Relaxed structures from a DFT study of SiF adsorbed on Si-terminated Mo3Si(110)

They can include metastable forms and reference structures, such as a clean host or a free molecule. Learned potentials proposed many of the starting structures, and made any amorphous part.

A slab (FMo48Si25), relaxed in rev-vdW-DF2 with the first 32 atoms held:
74
Lattice="11.9807 0 0 -3.9936 11.2955 0 0 0 22.5" pbc="T T F"
Si 5.99 0 6
Si 9.984 1.412 6
Si 1.997 2.824 6
Si 5.99 4.236 6
Si -1.997 5.648 6
Si 1.997 7.06 6
Si 5.99 8.472 6
Si -1.997 9.884 6
Mo 0.499 0.706 6.865
Mo 3.494 0.706 6.865
Mo -0.499 3.53 6.865
Mo 8.486 3.53 6.865
Mo 4.493 6.354 6.865
Mo 7.488 6.354 6.865
Mo 0.499 9.178 6.865
Mo 3.494 9.178 6.865
Mo 7.987 0.706 7.729
Mo 5.99 2.118 7.729
Mo 3.994 3.53 7.729
Mo 1.997 4.942 7.729
Mo 0 6.354 7.729
Mo -1.997 7.766 7.729
Mo 7.987 9.178 7.729
Mo 5.99 10.589 7.729
Mo 1.498 2.118 8.594
Mo 10.483 2.118 8.594
Mo 6.489 4.942 8.594
Mo 9.485 4.942 8.594
Mo 2.496 7.766 8.594
Mo 5.491 7.766 8.594
Mo -1.498 10.589 8.594
Mo 1.498 10.589 8.594
Si 0.013 0.01 9.437
Si 3.981 1.402 9.437
Si 7.995 2.837 9.433
Si -0.009 4.232 9.425
Si 3.997 5.661 9.439
Si 7.984 7.047 9.439
Si 0.009 8.476 9.425
Si 3.986 9.87 9.433
Mo 9.424 0.616 10.316
Mo 6.551 0.796 10.316
Mo 5.426 3.446 10.317
Mo 2.542 3.621 10.324
Mo 1.437 6.275 10.335
Mo -1.437 6.433 10.335
Mo -2.542 9.086 10.324
Mo 6.555 9.261 10.317
Mo 9.983 3.525 11.144
Mo 1.998 9.182 11.144
Mo 1.997 0.706 11.159
Mo -0.004 2.104 11.162
Mo 7.976 4.931 11.152
Mo 5.99 6.354 11.161
Mo 4.005 7.777 11.152
Mo 0.004 10.604 11.162
Mo 4.439 2.058 12.11
Mo 7.532 2.178 12.11
Mo 0.396 4.787 12.138
Mo 3.553 5.011 12.105
Mo 8.428 7.697 12.105
Mo -0.396 7.921 12.138
Mo 4.449 10.53 12.11
Mo 7.542 10.649 12.11
Si 6.038 0.066 12.684
Si 9.936 1.346 12.684
Si 2.042 2.879 12.71
Si 5.942 4.168 12.689
Si -2.001 5.697 12.703
Si 2.001 7.01 12.703
Si 6.039 8.54 12.689
Si -2.042 9.828 12.71
Si 0 6.354 14.028
F 0.001 6.352 15.64

A slab (FMo48Si25), relaxed in rev-vdW-DF2 with the first 32 atoms held:
74
Lattice="11.9807 0 0 -3.9936 11.2955 0 0 0 22.5" pbc="T T F"
Si 5.99 0 6
Si 9.984 1.412 6
Si 1.997 2.824 6
Si 5.99 4.236 6
Si -1.997 5.648 6
Si 1.997 7.06 6
Si 5.99 8.472 6
Si -1.997 9.884 6
Mo 0.499 0.706 6.865
Mo 3.494 0.706 6.865
Mo -0.499 3.53 6.865
Mo 8.486 3.53 6.865
Mo 4.493 6.354 6.865
Mo 7.488 6.354 6.865
Mo 0.499 9.178 6.865
Mo 3.494 9.178 6.865
Mo 7.987 0.706 7.729
Mo 5.99 2.118 7.729
Mo 3.994 3.53 7.729
Mo 1.997 4.942 7.729
Mo 0 6.354 7.729
Mo -1.997 7.766 7.729
Mo 7.987 9.178 7.729
Mo 5.99 10.589 7.729
Mo 1.498 2.118 8.594
Mo 10.483 2.118 8.594
Mo 6.489 4.942 8.594
Mo 9.485 4.942 8.594
Mo 2.496 7.766 8.594
Mo 5.491 7.766 8.594
Mo -1.498 10.589 8.594
Mo 1.498 10.589 8.594
Si 0.016 0.013 9.437
Si 3.981 1.407 9.43
Si 7.988 2.825 9.434
Si -0.005 4.221 9.44
Si 4 5.667 9.438
Si 7.975 7.05 9.44
Si 3.994 9.871 9.429
Si 0.012 8.489 9.45
Mo 9.441 0.618 10.316
Mo 5.423 3.46 10.316
Mo 2.556 3.619 10.316
Mo 1.424 6.285 10.334
Mo -1.458 6.41 10.275
Mo -2.536 9.085 10.333
Mo 6.554 9.265 10.316
Mo 6.542 0.78 10.36
Mo 2.027 9.189 11.128
Mo 0.001 10.62 11.13
Mo 1.991 0.719 11.162
Mo -0.002 2.124 11.166
Mo 9.974 3.517 11.158
Mo 7.979 4.928 11.158
Mo 5.998 6.354 11.166
Mo 4.009 7.764 11.162
Mo 4.446 2.081 12.095
Mo 7.561 2.221 12.089
Mo 0.436 4.868 12.088
Mo 3.541 5.01 12.113
Mo 8.438 7.683 12.088
Mo -0.434 7.858 12.092
Mo 4.473 10.534 12.095
Mo 7.536 10.656 12.114
Si 9.945 1.346 12.698
Si 2.042 2.9 12.692
Si 5.941 4.177 12.698
Si -1.954 5.709 12.666
Si 1.955 6.993 12.712
Si 6.047 8.54 12.692
Si -2.046 9.821 12.712
Si 6.055 0.094 12.761
Si 0.708 9.459 13.491
F 0.846 9.646 15.095
